Relaxed point defects in MgCd3S4 (P-43m)

Each is one defect in a periodic cell, named by the atoms that it adds and removes. Nearby atoms may have rearranged, and its site needn't be the most stable one. Unless it was free, the lattice is the bulk crystal's, which may come from another functional.

One S vacancy (Cd36Mg12S47), relaxed in r2SCAN+rVV10:
95
Lattice="5.7987 11.5974 5.7987 5.7987 5.7987 -11.5974 -5.7987 11.5974 -5.7987" pbc="T T T"
Cd 0.046 14.513 -14.468
S 1.459 16.128 -13.137
Cd 2.86 14.567 -11.668
Mg 0.015 11.614 -11.579
Cd -2.887 14.515 -11.593
Mg 0.008 17.41 -11.634
Cd 2.91 20.31 -11.611
Mg 5.801 23.201 -11.593
Cd 2.917 8.729 -11.543
S 1.427 13.034 -10.171
S -1.401 16.007 -10.182
S 4.37 16.003 -10.209
S 1.408 18.816 -10.198
S 7.164 18.821 -10.227
S 4.39 21.799 -10.18
S 4.528 10.068 -10.133
Cd 6.231 8.419 -8.98
Cd 2.912 5.853 -8.668
Cd 0.002 8.715 -8.683
Cd 2.964 11.546 -8.741
Cd -2.871 11.653 -8.683
Cd 5.781 14.504 -8.727
Cd 2.882 17.4 -8.701
Cd 8.643 17.413 -8.738
Cd 5.796 20.31 -8.684
Cd 2.898 23.207 -8.687
Cd -0.061 14.469 -8.642
S 4.526 7.265 -7.334
S 7.2 10.132 -7.276
S 1.419 10.206 -7.204
S 4.398 12.998 -7.226
S 1.4 15.976 -7.21
S 7.199 15.99 -7.216
S 4.383 18.809 -7.203
S 10.164 18.824 -7.227
S 1.403 21.789 -7.206
S 7.223 21.788 -7.186
S 4.408 24.62 -7.204
S -1.529 13.066 -7.076
Mg 11.403 17.206 -5.989
Cd 2.959 8.666 -5.865
Mg 0.016 5.812 -5.782
Cd -2.874 8.716 -5.753
Mg 5.8 11.545 -5.849
Mg -0.032 11.609 -5.796
Cd 2.904 14.485 -5.812
Cd 8.66 14.471 -5.802
Mg -0.046 17.347 -5.8
Mg 5.795 17.4 -5.797
Cd 2.894 20.303 -5.791
Cd -3.176 14.215 -5.371
S 1.431 7.231 -4.375
S 4.39 10.174 -4.402
S 1.403 13.015 -4.395
S 7.182 12.977 -4.402
S -1.47 15.929 -4.404
S 4.385 15.991 -4.391
S 10.167 15.973 -4.368
S 1.392 18.781 -4.41
S 7.2 18.814 -4.384
S 4.385 21.805 -4.376
S -1.535 10.328 -4.344
Cd -3.19 12.035 -3.196
Cd 0.05 2.928 -2.876
Cd -2.885 5.805 -2.884
Cd 5.789 8.687 -2.897
Cd -0.066 8.766 -2.943
Cd 2.901 11.599 -2.921
Cd -0.008 14.511 -2.893
Cd 5.803 14.503 -2.903
Cd -2.891 17.39 -2.9
Cd 2.903 17.411 -2.896
Cd -0.01 20.28 -2.937
Cd 2.861 5.746 -2.836
S -1.48 13.005 -1.484
S -1.396 7.22 -1.399
S 4.373 7.201 -1.401
S 1.39 10.204 -1.433
S 4.391 13.01 -1.414
S 1.415 15.998 -1.404
S 7.219 16.005 -1.414
S -1.406 18.817 -1.406
S 4.391 18.821 -1.388
S 1.428 21.775 -1.428
S 1.469 4.268 -1.273
Mg -0.059 11.615 -0.061
Mg 0.01 5.766 0.005
Cd 2.872 8.709 -0.019
Mg 5.795 11.603 0.002
Cd 2.909 14.508 0.002
S 1.409 7.208 1.405
S 4.371 10.199 1.406
S 7.212 13.016 1.403
S 4.41 15.986 1.427
S 1.417 18.805 1.418
